Relaxed structures from a DFT study of Al(CH3) adsorbed on Mo(110)

They can include metastable forms and reference structures, such as a clean host or a free molecule. Learned potentials proposed many of the starting structures, and made any amorphous part.

A slab (AlCH3Mo64), relaxed in rev-vdW-DF2 with the first 32 atoms held:
69
Lattice="10.9074 0 0 -3.6358 10.2836 0 0 0 25" pbc="T T F"
Mo 0 0 6
Mo 2.727 0 6
Mo 5.454 0 6
Mo 8.181 0 6
Mo -0.909 2.571 6
Mo 1.818 2.571 6
Mo 4.545 2.571 6
Mo 7.272 2.571 6
Mo -1.818 5.142 6
Mo 0.909 5.142 6
Mo 3.636 5.142 6
Mo 6.363 5.142 6
Mo -2.727 7.713 6
Mo 0 7.713 6
Mo 2.727 7.713 6
Mo 5.454 7.713 6
Mo 0.909 1.285 8.226
Mo 3.636 1.285 8.226
Mo 6.363 1.285 8.226
Mo 9.089 1.285 8.226
Mo 0 3.856 8.226
Mo 2.727 3.856 8.226
Mo 5.454 3.856 8.226
Mo 8.181 3.856 8.226
Mo -0.909 6.427 8.226
Mo 1.818 6.427 8.226
Mo 4.545 6.427 8.226
Mo 7.272 6.427 8.226
Mo -1.818 8.998 8.226
Mo 0.909 8.998 8.226
Mo 3.636 8.998 8.226
Mo 6.363 8.998 8.226
Mo 2.736 0.013 10.441
Mo 6.354 5.129 10.441
Mo -0.003 0.006 10.461
Mo 5.458 -0.001 10.465
Mo -0.909 2.571 10.461
Mo 1.816 2.575 10.464
Mo 4.545 2.571 10.459
Mo 7.274 2.567 10.465
Mo -1.815 5.135 10.46
Mo 0.903 5.146 10.472
Mo 3.632 5.142 10.465
Mo -2.727 7.713 10.452
Mo 0.007 7.712 10.46
Mo 2.727 7.713 10.461
Mo 5.447 7.713 10.46
Mo 4.551 10.279 10.472
Mo 0.889 1.29 12.611
Mo 3.63 1.277 12.592
Mo 6.351 1.294 12.605
Mo 9.091 1.28 12.603
Mo 2.738 3.848 12.605
Mo -0.001 3.862 12.603
Mo 5.46 3.865 12.592
Mo 8.201 3.852 12.611
Mo 1.813 6.427 12.603
Mo 4.534 6.445 12.611
Mo 7.249 6.395 12.587
Mo -1.795 9.03 12.587
Mo 0.92 8.981 12.61
Mo 3.642 8.999 12.603
Mo -0.93 6.443 12.654
Mo 6.385 8.983 12.654
Al -2.724 7.708 14.69
C -2.713 7.71 16.654
H -2.186 6.823 17.039
H 7.168 7.7 17.049
H -2.203 8.607 17.036

A slab (AlCH3Mo64), relaxed in rev-vdW-DF2 with the first 32 atoms held:
69
Lattice="10.9074 0 0 -3.6358 10.2836 0 0 0 25" pbc="T T F"
Mo 0 0 6
Mo 2.727 0 6
Mo 5.454 0 6
Mo 8.181 0 6
Mo -0.909 2.571 6
Mo 1.818 2.571 6
Mo 4.545 2.571 6
Mo 7.272 2.571 6
Mo -1.818 5.142 6
Mo 0.909 5.142 6
Mo 3.636 5.142 6
Mo 6.363 5.142 6
Mo -2.727 7.713 6
Mo 0 7.713 6
Mo 2.727 7.713 6
Mo 5.454 7.713 6
Mo 0.909 1.285 8.226
Mo 3.636 1.285 8.226
Mo 6.363 1.285 8.226
Mo 9.089 1.285 8.226
Mo 0 3.856 8.226
Mo 2.727 3.856 8.226
Mo 5.454 3.856 8.226
Mo 8.181 3.856 8.226
Mo -0.909 6.427 8.226
Mo 1.818 6.427 8.226
Mo 4.545 6.427 8.226
Mo 7.272 6.427 8.226
Mo -1.818 8.998 8.226
Mo 0.909 8.998 8.226
Mo 3.636 8.998 8.226
Mo 6.363 8.998 8.226
Mo 9.99 2.558 10.441
Mo 2.736 7.726 10.441
Mo 2.727 0 10.461
Mo 5.452 0.004 10.464
Mo 8.181 0 10.459
Mo 1.821 2.565 10.461
Mo 4.539 2.575 10.472
Mo 7.267 2.572 10.465
Mo 0.909 5.141 10.452
Mo 3.643 5.141 10.46
Mo 6.362 5.142 10.461
Mo 9.083 5.142 10.461
Mo -2.721 7.708 10.472
Mo -0.003 7.72 10.46
Mo 5.458 7.712 10.464
Mo -3.634 10.28 10.465
Mo 0.928 1.28 12.61
Mo 3.635 1.291 12.604
Mo 6.374 1.277 12.605
Mo 9.096 1.295 12.593
Mo -0.021 3.826 12.588
Mo 5.448 3.856 12.603
Mo 8.169 3.873 12.61
Mo 4.556 6.409 12.611
Mo 7.277 6.428 12.604
Mo 1.842 6.461 12.586
Mo -1.816 8.993 12.603
Mo 0.888 9.002 12.611
Mo 3.631 8.991 12.591
Mo 6.351 9.006 12.605
Mo 2.705 3.871 12.654
Mo -0.888 6.411 12.654
Al 0.907 5.15 14.69
C 0.908 5.148 16.652
H 0.317 4.303 17.037
H 1.934 5.057 17.04
H 0.474 6.081 17.042

A slab (AlCH3Mo64), relaxed in rev-vdW-DF2 with the first 32 atoms held:
69
Lattice="10.9074 0 0 -3.6358 10.2836 0 0 0 25" pbc="T T F"
Mo 0 0 6
Mo 2.727 0 6
Mo 5.454 0 6
Mo 8.181 0 6
Mo -0.909 2.571 6
Mo 1.818 2.571 6
Mo 4.545 2.571 6
Mo 7.272 2.571 6
Mo -1.818 5.142 6
Mo 0.909 5.142 6
Mo 3.636 5.142 6
Mo 6.363 5.142 6
Mo -2.727 7.713 6
Mo 0 7.713 6
Mo 2.727 7.713 6
Mo 5.454 7.713 6
Mo 0.909 1.285 8.226
Mo 3.636 1.285 8.226
Mo 6.363 1.285 8.226
Mo 9.089 1.285 8.226
Mo 0 3.856 8.226
Mo 2.727 3.856 8.226
Mo 5.454 3.856 8.226
Mo 8.181 3.856 8.226
Mo -0.909 6.427 8.226
Mo 1.818 6.427 8.226
Mo 4.545 6.427 8.226
Mo 7.272 6.427 8.226
Mo -1.818 8.998 8.226
Mo 0.909 8.998 8.226
Mo 3.636 8.998 8.226
Mo 6.363 8.998 8.226
Mo 9.981 2.549 10.43
Mo 6.368 5.141 10.45
Mo 2.726 0.006 10.459
Mo 5.45 0.005 10.467
Mo 1.809 2.564 10.453
Mo 4.53 2.581 10.474
Mo 7.265 2.574 10.461
Mo 0.922 5.148 10.474
Mo 3.629 5.139 10.476
Mo 9.082 5.139 10.458
Mo -2.717 7.707 10.464
Mo 0.01 7.712 10.473
Mo 2.733 7.728 10.451
Mo 5.461 7.709 10.465
Mo -3.631 10.276 10.467
Mo 4.54 10.28 10.466
Mo -0.041 3.749 12.549
Mo 0.933 1.261 12.623
Mo 3.624 1.32 12.602
Mo 6.367 1.287 12.609
Mo 9.082 1.272 12.587
Mo 5.493 3.851 12.6
Mo 8.153 3.869 12.607
Mo 4.591 6.448 12.563
Mo 7.302 6.426 12.61
Mo -1.811 9.014 12.611
Mo 0.912 9.01 12.604
Mo 3.638 9.011 12.6
Mo 6.36 9.011 12.605
Mo 2.743 3.904 12.701
Mo -0.925 6.473 12.654
Mo 1.825 6.459 12.669
Al 0.535 5.177 14.569
H 3.388 4.511 14.67
C 2.676 5.396 14.751
H 3.318 6.288 14.902
H 2.256 5.233 15.784
